Relaxed structures: P63/mmc YCuO2(11-22) on F-43m ZnTe(100)

1 cell of YCuO2(11-22) on 4 of ZnTe(100), with [1-100] along [001]; the film is strained by +2.4% and −0.2% in the plane and −1.3% along its normal. The learned potential PET-MAD placed the film on the substrate, for up to three pairs of terminations. DFT then relaxed up to 6 Å on each side of the interface, with the rest of the substrate held and the rest of the film rigid, and the same atoms of each slab alone.

The interface (22 Cu, 44 O, 24 Te, 22 Y and 24 Zn atoms), relaxed in r2SCAN+rVV10:
136
Lattice="4.303 4.303 0 -8.606 8.606 0 0 0 50.4" pbc="T T F"
Zn -0.003 0.005 7.457
Te 0.002 2.439 7.505
Zn -4.306 4.308 7.457
Te 0.004 6.177 7.501
Te -4.301 6.742 7.505
Te -4.299 10.48 7.501
Zn -2.15 2.154 9.096
Zn -6.453 6.457 9.096
Zn -2.148 6.455 9.094
Zn -6.451 10.758 9.094
Te -2.165 4.304 10.632
Te 2.165 4.303 10.632
Te -6.468 8.607 10.632
Te -2.138 8.606 10.632
Zn 0 0 12.156
Zn -4.303 4.303 12.156
Zn 0 4.303 12.156
Zn -4.303 8.606 12.156
Te 0 2.151 13.678
Te -4.303 6.455 13.678
Te 0 6.455 13.678
Te -4.303 10.758 13.678
Zn -2.151 2.151 15.199
Zn 2.151 2.151 15.199
Zn -6.455 6.455 15.199
Zn -2.152 6.455 15.199
Te -2.151 4.303 16.721
Te 2.151 4.303 16.721
Te -6.455 8.606 16.721
Te -2.151 8.606 16.721
Zn 0 0 18.242
Zn -4.303 4.303 18.242
Zn 0 4.303 18.242
Zn -4.303 8.606 18.242
Te -4.307 6.438 19.707
Te -0.023 2.167 19.765
Te -0.048 6.414 19.795
Te -4.257 10.802 19.767
Zn 2.153 2.399 21.222
Zn -2.253 6.35 21.296
Zn -6.372 6.431 21.287
Zn 2.133 6.351 21.291
Te -6.264 8.781 22.554
Te -2.474 4.146 22.818
Te -2.133 8.538 22.785
Te 2.251 4.331 23.078
Zn -0.191 4.305 23.882
Zn -4.168 9.641 24.043
O -3.478 11.21 25.061
Y -0.431 7.391 25.229
Y -7.041 8.939 25.418
Cu -1.803 10.324 25.368
O -4.468 5.183 25.54
O -0.705 5.112 25.655
O -5.036 9.273 25.925
Cu 0.338 3.748 26.314
Cu -3.574 8.34 26.397
O 1.4 2.283 26.604
O -2.095 7.344 26.647
Y -2.767 5.21 26.883
Y -4.921 11.271 26.994
O 0.797 7.371 27.133
O -7.286 8.044 27.479
Cu 1.917 6.012 27.656
Cu -5.948 6.813 27.86
O 3.13 4.732 28.157
O -4.654 5.589 28.329
Y 0.92 1.305 28.606
Y -1.027 7.741 28.591
O -1.815 5.609 28.934
O -5.475 10.523 28.987
Cu -0.574 4.378 29.415
Cu -4.187 9.307 29.442
O 0.637 3.128 29.949
O -2.886 8.125 29.908
Y 2.787 3.837 30.253
Y -3.664 5.99 30.251
O -0.065 8.145 30.57
O -7.96 8.856 30.572
Cu 1.167 6.896 31.08
Cu -6.724 7.61 31.082
O 2.402 5.649 31.592
O -5.486 6.364 31.592
Y 0.258 2.063 31.911
Y -1.89 8.52 31.909
O 2.42 2.779 32.231
O -2.594 6.371 32.229
Cu -1.362 5.122 32.739
Cu -4.95 10.139 32.741
O -0.127 3.875 33.251
O -3.712 8.893 33.251
Y 2.032 4.592 33.57
Y -4.419 6.745 33.568
O -0.109 1.005 33.889
O -0.82 8.9 33.887
Cu 0.413 7.651 34.397
Cu -7.479 8.365 34.399
O 1.647 6.404 34.91
O -6.241 7.119 34.909
Y -0.497 2.818 35.229
Y -2.645 9.274 35.226
O 1.665 3.534 35.548
O -3.349 7.126 35.546
Cu -2.117 5.877 36.056
Cu -5.705 10.894 36.058
O -0.882 4.63 36.568
O -4.467 9.648 36.568
Y 1.277 5.347 36.887
Y -5.174 7.5 36.885
O -0.864 1.76 37.206
O -1.575 9.655 37.204
Cu 0.373 0.506 37.693
Cu -0.327 8.432 37.657
O 0.918 7.203 38.166
O -6.992 7.879 38.193
Y -3.416 10.051 38.511
Y -1.216 3.555 38.576
O 0.855 4.38 38.909
O -4.168 7.933 38.873
Cu 2.141 3.163 39.335
Cu -2.914 6.717 39.408
O -5.264 10.503 39.839
O -1.678 5.409 39.859
Y 0.378 6.316 40.066
Y -6.023 8.357 40.286
O -2.459 10.497 40.546
O -1.783 2.587 40.581
Cu -0.556 1.266 40.876
Cu -1.347 9.131 40.998
O -0.039 7.961 41.351
O -7.964 8.625 41.355
Y -4.215 10.85 41.705
Y -2.489 4.579 41.767
O -4.792 8.813 42.051
Cu -3.564 7.511 42.386
O -2.505 6.203 42.942

The strained slab of P63/mmc YCuO2(11-22) alone (22 Cu, 44 O and 22 Y atoms), relaxed in r2SCAN+rVV10:
88
Lattice="4.303 4.303 0 -8.606 8.606 0 0 0 32" pbc="T T F"
O -6.343 7.242 6.655
Cu -5.239 5.955 7.183
O -4.028 4.637 7.529
Y -6.291 8.86 7.819
Y -0.266 6.904 7.87
O -4.447 9.796 8.238
O -0.837 4.832 8.252
Cu -3.146 8.632 8.611
Cu 0.366 3.578 8.683
O 1.592 2.262 8.983
O -2.026 7.262 9.021
Y -2.799 5.118 9.279
Y -4.869 11.431 9.528
O 0.773 7.267 9.739
O -7.128 8.055 9.722
Cu -5.898 6.732 10.137
Cu 1.972 6.001 10.232
O 3.237 4.773 10.656
O -4.648 5.527 10.691
Y 1.008 1.305 10.985
Y -1.081 7.705 11.052
O -1.831 5.582 11.393
O -5.428 10.559 11.434
Cu -0.582 4.351 11.869
Cu -4.167 9.337 11.916
O 0.659 3.097 12.344
O -2.908 8.114 12.359
Y 2.787 3.835 12.684
Y -3.664 5.988 12.682
O -0.065 8.143 13.001
O -7.96 8.854 13.004
Cu 1.167 6.894 13.511
Cu -6.724 7.608 13.514
O 2.402 5.646 14.024
O -5.487 6.362 14.023
Y 0.258 2.061 14.343
Y -1.89 8.517 14.341
O 2.42 2.777 14.662
O -2.594 6.369 14.66
Cu -1.362 5.12 15.17
Cu -4.95 10.137 15.172
O -0.127 3.873 15.682
O -3.712 8.891 15.682
Y 2.032 4.59 16.001
Y -4.419 6.743 15.999
O -0.109 1.002 16.321
O -0.82 8.898 16.319
Cu 0.412 7.649 16.828
Cu -7.479 8.363 16.831
O 1.647 6.402 17.341
O -6.242 7.117 17.34
Y -0.497 2.816 17.66
Y -2.645 9.272 17.658
O 1.665 3.532 17.979
O -3.349 7.124 17.977
Cu -2.117 5.875 18.487
Cu -5.705 10.892 18.489
O -0.882 4.628 19
O -4.468 9.646 18.999
Y 1.277 5.345 19.318
Y -5.174 7.498 19.316
O -0.864 1.758 19.638
O -1.575 9.653 19.636
Cu 0.373 0.504 20.124
Cu -0.327 8.43 20.088
O 0.918 7.201 20.597
O -6.992 7.877 20.624
Y -3.416 10.049 20.942
Y -1.216 3.553 21.007
O 0.855 4.378 21.341
O -4.168 7.931 21.304
Cu 2.141 3.161 21.766
Cu -2.914 6.715 21.839
O -1.678 5.407 22.291
O -5.264 10.501 22.27
Y 0.378 6.314 22.497
Y -6.023 8.355 22.718
O -1.783 2.585 23.013
O -2.459 10.495 22.978
Cu -0.556 1.264 23.307
Cu -1.347 9.129 23.43
O -0.039 7.959 23.783
O -7.964 8.623 23.787
Y -4.215 10.848 24.136
Y -2.489 4.576 24.198
O -4.792 8.811 24.482
Cu -3.564 7.509 24.817
O -2.505 6.201 25.374

The interface (22 Cu, 44 O, 24 Te, 22 Y and 24 Zn atoms), relaxed in r2SCAN+rVV10:
136
Lattice="4.303 4.303 0 -8.606 8.606 0 0 0 51.2" pbc="T T F"
Te 0.005 6.438 6.781
Te -4.298 10.741 6.781
Zn -1.569 6.461 8.708
Zn 1.576 6.464 8.713
Zn -5.872 10.764 8.708
Zn -2.727 10.767 8.713
Te -2.152 4.312 10.104
Te 2.153 4.307 10.102
Te -6.455 8.615 10.104
Te -2.15 8.61 10.102
Zn 0 0.021 11.643
Zn -4.303 4.324 11.643
Zn 0.001 4.281 11.64
Zn -4.302 8.584 11.64
Te 0 2.151 13.154
Te -4.303 6.455 13.154
Te 0 6.455 13.154
Te -4.303 10.758 13.154
Zn -2.151 2.151 14.675
Zn 2.151 2.151 14.675
Zn -6.455 6.455 14.675
Zn -2.152 6.455 14.675
Te -2.151 4.303 16.197
Te 2.151 4.303 16.197
Te -6.455 8.606 16.197
Te -2.151 8.606 16.197
Zn 0 0 17.718
Zn -4.303 4.303 17.718
Zn 0 4.303 17.718
Zn -4.303 8.606 17.718
Te 0 2.151 19.239
Te -4.303 6.455 19.239
Te 0 6.455 19.239
Te -4.303 10.758 19.239
Zn -6.466 10.665 20.727
Zn -2.123 10.712 20.721
Zn -2.173 2.212 20.754
Zn -2.129 6.546 20.824
Te 2.146 4.256 22.142
Te -6.524 8.513 22.237
Te -2.222 4.36 22.377
Te -2.254 8.737 22.422
Zn 0.043 3.435 23.335
Zn -4.401 5.179 23.678
Zn -4.464 12.329 23.777
Zn -4.671 9.033 24.003
O -4.639 10.769 24.95
Te 0.236 1.595 25.023
Te -3.953 6.96 25.502
Cu 2.42 3.116 25.881
O 1.06 4.17 26.632
Y -3.361 10.325 26.783
Y -1.096 3.619 26.916
O 1.136 7.405 27.296
O -7.014 7.879 27.383
Cu -0.214 8.505 27.713
Cu 0.403 0.554 27.8
O -1.6 9.671 28.037
O -0.799 1.872 28.18
Y 1.365 5.45 28.363
Y -5.183 7.502 28.482
O -4.396 9.629 28.577
O -0.761 4.699 28.803
Cu -5.634 10.905 29.116
Cu -2.031 5.901 29.297
O -3.3 7.138 29.727
O 1.792 3.538 29.75
Y -0.371 2.845 30.127
Y -2.537 9.238 30.056
O -6.111 7.079 30.433
O 1.8 6.394 30.493
Cu 0.544 7.634 30.929
Cu -7.341 8.346 30.913
O 0.044 0.988 31.417
O -0.723 8.877 31.379
Y 2.205 4.545 31.74
Y -4.251 6.694 31.742
O 0.057 3.841 32.06
O -3.536 8.855 32.062
Cu -1.193 5.074 32.57
Cu -4.781 10.091 32.572
O 2.578 2.723 33.081
O -2.44 6.308 33.082
Y 0.431 2.016 33.399
Y -1.722 8.468 33.401
O 2.586 5.615 33.718
O -5.31 6.326 33.72
Cu 1.336 6.848 34.228
Cu -6.555 7.562 34.23
O 0.089 8.082 34.741
O -7.802 8.8 34.74
Y 2.96 3.79 35.057
Y -3.496 5.939 35.06
O 0.812 3.086 35.377
O -2.781 8.1 35.379
Cu -0.438 4.319 35.887
Cu -4.026 9.336 35.889
O -1.685 5.553 36.399
O -5.273 10.574 36.399
Y 1.186 1.261 36.716
Y -0.967 7.713 36.718
O 3.341 4.86 37.035
O -4.555 5.571 37.038
Cu 2.091 6.093 37.545
Cu -5.8 6.807 37.548
O 0.844 7.327 38.058
O -7.047 8.045 38.057
Y -2.741 5.184 38.377
Y -4.891 11.641 38.375
O 1.567 2.331 38.694
O -2.026 7.345 38.696
Cu 0.344 3.58 39.147
Cu -3.279 8.582 39.182
O -0.885 4.825 39.655
O -4.512 9.823 39.682
Y -6.643 9.097 40.001
Y -0.231 6.993 40.066
O -3.708 4.762 40.399
O -4.458 12.647 40.363
Cu -4.925 6.047 40.825
Cu 2.932 5.295 40.898
O 1.624 6.532 41.349
O -6.192 7.249 41.329
Y -1.772 4.285 41.556
Y -4.035 10.793 41.776
O -6.197 10.053 42.036
O -1.198 6.427 42.071
Cu -2.519 7.654 42.366
Cu 1.043 2.56 42.488
O -0.127 3.867 42.841
O -3.766 8.851 42.845
Y -5.845 8.297 43.195
Y 0.793 5.721 43.256
O -3.578 12.023 43.541
Cu 3.726 4.645 43.876
O 2.418 5.705 44.432
